Relaxed structures: R-3m Sb(0001) on F-43m ZnS(111)B

3 cells of Sb(0001) on 4 of ZnS(111)B, with [1-100] along [10-1]; the film is strained by +1.3% and +1.3% in the plane and −1.7% along its normal. The learned potential PET-MAD placed the film on the substrate, for up to three pairs of terminations. DFT then relaxed up to 6 Å on each side of the interface, with the rest of the substrate held and the rest of the film rigid, and the same atoms of each slab alone.

The interface (S32Sb24Zn32), relaxed in r2SCAN+rVV10:
88
Lattice="7.595 0 0 3.7975 6.5775 0 0 0 51.2" pbc="T T F"
Zn 5.695 1.235 6.602
Zn 3.918 4.321 6.6
Zn 7.482 4.325 6.602
S 3.657 2.116 6.7
S 7.733 2.116 6.702
S 9.497 5.485 6.745
S 5.697 5.645 6.704
Zn 3.785 2.186 9.022
Zn 7.609 2.187 9.023
Zn 5.697 5.496 9.024
Zn 9.496 5.483 9.122
S 3.794 0.004 9.85
S 5.697 3.288 9.834
S 0.006 0.004 9.85
S 1.9 3.284 9.85
Zn 0 0 12.168
Zn 3.798 0 12.168
Zn 1.899 3.289 12.168
Zn 5.696 3.289 12.168
S 1.899 1.096 12.943
S 5.696 1.096 12.943
S 3.798 4.385 12.943
S 7.595 4.385 12.943
Zn 1.899 1.096 15.269
Zn 5.696 1.096 15.269
Zn 3.798 4.385 15.269
Zn 7.595 4.385 15.269
S 3.798 2.192 16.044
S 7.595 2.192 16.044
S 5.696 5.481 16.044
S 9.494 5.481 16.044
Zn 3.798 2.192 18.369
Zn 7.595 2.192 18.369
Zn 5.696 5.481 18.369
Zn 9.494 5.481 18.369
S 0 0 19.145
S 3.798 0 19.145
S 1.899 3.289 19.145
S 5.696 3.289 19.145
Zn 0 0 21.47
Zn 3.798 0 21.47
Zn 1.899 3.289 21.47
Zn 5.696 3.289 21.47
S 1.899 1.096 22.245
S 5.696 1.096 22.245
S 3.798 4.385 22.245
S 7.595 4.385 22.245
Zn 1.897 1.075 24.57
Zn 5.697 1.091 24.563
Zn 3.816 4.399 24.572
Zn 7.57 4.399 24.575
S 3.797 2.193 25.292
S 7.595 2.193 25.3
S 9.491 5.477 25.309
S 5.691 5.488 25.465
Zn 3.727 2.237 27.587
Zn 7.664 2.241 27.6
Zn 9.486 5.382 27.611
Zn 5.679 5.507 27.838
S 3.863 0.04 28.513
S 7.5 0.049 28.535
S 5.694 3.237 28.486
S 1.903 3.271 28.492
Zn 5.669 1.139 29.588
Sb 9.354 3.628 31.759
Sb 5.595 5.801 31.775
Sb 5.575 1.385 32.167
Sb 8.225 1.411 33.366
Sb 4.254 3.709 33.353
Sb 8.037 5.706 33.417
Sb 3.054 1.397 35.657
Sb 6.839 3.592 35.662
Sb 10.642 5.793 35.66
Sb 5.577 1.405 37.137
Sb 9.374 3.598 37.137
Sb 5.577 5.79 37.137
Sb 8.108 1.405 39.36
Sb 4.311 3.598 39.36
Sb 8.108 5.79 39.36
Sb 3.044 1.406 40.826
Sb 6.842 3.598 40.826
Sb 10.639 5.791 40.826
Sb 5.578 1.404 43.129
Sb 9.375 3.597 43.129
Sb 5.578 5.789 43.129
Sb 8.11 1.402 44.602
Sb 4.312 3.594 44.602
Sb 8.11 5.787 44.602

The strained slab of R-3m Sb(0001) alone (Sb24), relaxed in r2SCAN+rVV10:
24
Lattice="7.595 0 0 3.7975 6.5775 0 0 0 25.92" pbc="T T F"
Sb 5.575 1.415 6.59
Sb 9.375 3.61 6.591
Sb 5.575 5.803 6.591
Sb 8.107 1.418 8.091
Sb 4.312 3.609 8.091
Sb 8.106 5.801 8.091
Sb 3.045 1.412 10.369
Sb 6.843 3.605 10.37
Sb 10.64 5.797 10.369
Sb 5.576 1.414 11.846
Sb 9.374 3.606 11.846
Sb 5.576 5.799 11.846
Sb 8.108 1.414 14.069
Sb 4.31 3.606 14.069
Sb 8.108 5.799 14.069
Sb 3.044 1.414 15.536
Sb 6.841 3.607 15.536
Sb 10.639 5.799 15.536
Sb 5.577 1.413 17.838
Sb 9.375 3.605 17.838
Sb 5.577 5.798 17.838
Sb 8.109 1.41 19.311
Sb 4.311 3.603 19.311
Sb 8.109 5.795 19.311

The interface (S32Sb24Zn32), relaxed in r2SCAN+rVV10:
88
Lattice="7.595 0 0 3.7975 6.5775 0 0 0 53.76" pbc="T T F"
S 5.033 0.703 6.825
Zn 3.96 1.877 8.419
Zn 9.3 5.765 8.427
Zn 7.683 2.244 9.126
S 2.047 3.372 9.181
Zn 5.662 5.463 9.393
S 7.522 0.006 9.523
S 5.664 3.227 9.519
S 7.532 6.544 9.793
Zn 1.961 3.324 11.609
Zn 7.583 0.013 11.872
Zn 5.701 3.275 11.871
Zn 7.558 6.557 12.049
S 1.864 1.172 12.62
S 7.644 4.317 12.619
S 3.797 4.386 12.599
S 5.692 1.096 12.659
Zn 1.899 1.096 14.951
Zn 5.696 1.096 14.951
Zn 3.798 4.385 14.951
Zn 7.595 4.385 14.951
S 3.798 2.192 15.726
S 7.595 2.192 15.726
S 5.696 5.481 15.726
S 9.494 5.481 15.726
Zn 3.798 2.192 18.051
Zn 7.595 2.192 18.051
Zn 5.696 5.481 18.051
Zn 9.494 5.481 18.051
S 0 0 18.826
S 3.798 0 18.826
S 1.899 3.289 18.826
S 5.696 3.289 18.826
Zn 0 0 21.152
Zn 3.798 0 21.152
Zn 1.899 3.289 21.152
Zn 5.696 3.289 21.152
S 1.899 1.096 21.927
S 5.696 1.096 21.927
S 3.798 4.385 21.927
S 7.595 4.385 21.927
Zn 1.899 1.096 24.253
Zn 5.696 1.096 24.253
Zn 3.798 4.385 24.253
Zn 7.595 4.385 24.253
S 3.798 2.192 25.028
S 7.595 2.192 25.028
S 5.696 5.481 25.028
S 9.494 5.481 25.028
Zn 9.492 5.479 27.343
Zn 3.808 2.202 27.355
Zn 7.577 2.197 27.355
Zn 5.697 5.463 27.355
S 0.015 0.005 28.139
S 3.781 0.01 28.138
S 1.893 3.269 28.139
S 5.694 3.287 28.097
Zn 5.689 3.287 30.428
Zn 9.476 3.711 30.411
Zn 7.963 6.373 30.41
Zn 11.024 6.354 30.41
S 5.705 1.148 31.329
S 3.829 4.345 31.329
S 7.535 4.37 31.329
Sb 1.891 1.104 34.181
Sb 9.487 5.487 34.246
Sb 5.689 3.295 34.265
Sb 4.407 1.099 35.723
Sb 8.232 3.286 35.724
Sb 4.427 5.506 35.723
Sb 6.956 1.099 38.008
Sb 3.159 3.291 38.007
Sb 6.956 5.484 38.008
Sb 1.891 1.103 39.487
Sb 5.688 3.295 39.487
Sb 9.486 5.487 39.487
Sb 4.423 1.103 41.71
Sb 8.22 3.295 41.71
Sb 4.423 5.487 41.71
Sb 6.954 1.103 43.176
Sb 3.156 3.295 43.176
Sb 6.954 5.488 43.176
Sb 1.892 1.101 45.479
Sb 5.69 3.294 45.479
Sb 9.487 5.486 45.479
Sb 4.424 1.099 46.952
Sb 8.221 3.291 46.952
Sb 4.424 5.484 46.952
